Relaxed crystal structures

Au2CdIn2Bi (R3m), relaxed in r2SCAN:
{"group": "R3m", "cell": {"a": 4.674, "c": 23.697}, "sites": [["Au", "3a", 0, 0, 0], ["Au", "3a", 0, 0, 0.494], ["Cd", "3a", 0, 0, 0.1205], ["In", "3a", 0, 0, 0.3762], ["In", "3a", 0, 0, 0.8635], ["Bi", "3a", 0, 0, 0.6189]]}

BaAuBi (P63/mmc), relaxed in r2SCAN:
{"group": "P6_3/mmc", "cell": {"a": 4.93, "c": 9.42}, "sites": [["Ba", "2a", 0, 0, 0], ["Au", "2d", "1/3", "2/3", 0.75], ["Bi", "2c", "1/3", "2/3", 0.25]]}

SrAuBi (F-43m), relaxed in r2SCAN:
{"group": "F-43m", "cell": {"a": 7.136}, "sites": [["Sr", "4a", 0, 0, 0], ["Au", "4c", 0.25, 0.25, 0.25], ["Bi", "4b", 0.5, 0.5, 0.5]]}

Ba2Au2BiSb (P-6m2), relaxed in r2SCAN:
{"group": "P-6m2", "cell": {"a": 4.867, "c": 9.415}, "sites": [["Ba", "2g", 0, 0, 0.254], ["Au", "1c", "1/3", "2/3", 0], ["Bi", "1e", "2/3", "1/3", 0], ["Sb", "1d", "1/3", "2/3", 0.5], ["Au", "1f", "2/3", "1/3", 0.5]]}

Li4Au2BiSb (Amm2), relaxed in r2SCAN:
{"group": "Amm2", "cell": {"a": 5.586, "b": 8.274, "c": 7.163}, "sites": [["Li", "4d", 0, 0.1774, 0.697], ["Li", "4e", 0.5, 0.182, 0.3271], ["Au", "4c", 0.2498, 0, 0.0007], ["Bi", "2a", 0, 0, 0.3366], ["Sb", "2b", 0.5, 0, 0.6796]]}

Li2AuBi (Cmcm), relaxed in PBE:
{"group": "Cmcm", "cell": {"a": 8.402, "b": 7.24, "c": 5.622}, "sites": [["Li", "8g", 0.1785, 0.7028, 0.25], ["Au", "4a", 0, 0, 0], ["Bi", "4c", 0, 0.3399, 0.25]]}

NaLiAuBi (Amm2), relaxed in PBE:
{"group": "Amm2", "cell": {"a": 5.8, "b": 9.171, "c": 7.486}, "sites": [["Li", "4d", 0, 0.1685, 0.675], ["Na", "4e", 0.5, 0.1835, 0.2746], ["Au", "4c", 0.2459, 0, -0.0473], ["Bi", "2a", 0, 0, 0.2803], ["Bi", "2b", 0.5, 0, 0.6339]]}

NaLi3Au2Bi2 (Pm), relaxed in PBE:
{"group": "Pm", "cell": {"a": 6.03, "b": 5.654, "c": 5.5, "beta": 100.05}, "sites": [["Li", "1a", 0.885, 0, 0.535], ["Li", "1a", 0.572, 0, 0.9253], ["Li", "1b", 0.4671, 0.5, 0.1565], ["Na", "1b", 0.1443, 0.5, 0.5582], ["Au", "2c", 0.0097, 0.248, 0.0339], ["Bi", "1a", 0.3486, 0, 0.3609], ["Bi", "1b", 0.6736, 0.5, 0.7132]]}

NaLi3Au2Bi2 (Pm), relaxed in r2SCAN:
{"group": "Pm", "cell": {"a": 5.982, "b": 5.632, "c": 5.481, "beta": 99.49}, "sites": [["Li", "1a", 0.881, 0, 0.531], ["Li", "1a", 0.56, 0, 0.9133], ["Li", "1b", 0.4763, 0.5, 0.1635], ["Na", "1b", 0.1501, 0.5, 0.5591], ["Au", "2c", 0.009, 0.2483, 0.0323], ["Bi", "1a", 0.341, 0, 0.3526], ["Bi", "1b", 0.6788, 0.5, 0.7175]]}
